Relaxed point defects in PaIr3B2 (P6/mmm)

Each is one defect in a periodic cell, named by the atoms that it adds and removes. Nearby atoms may have rearranged, and its site needn't be the most stable one. Unless it was free, the lattice is the bulk crystal's, which may come from another functional.

One interstitial H atom (B4HIr6Pa2), relaxed in PBEsol with the lattice free:
13
Lattice="2.6907 -4.6543 0.0047 0.0134 9.3162 0.0092 0.022 0.006 6.4452" pbc="T T T"
B 0.119 3.27 0.074
Pa 2.676 4.633 0.139
B 0.028 6.117 0.057
Ir 1.36 6.993 1.587
Ir 1.35 2.313 1.684
Ir 0.022 4.655 1.75
Pa 2.676 4.636 3.191
B 2.633 -1.651 3.298
B 0.219 6.38 3.296
Ir 0.156 4.725 4.726
H 1.006 0.552 4.854
Ir 1.527 2.441 4.888
Ir 1.517 -2.275 5.084
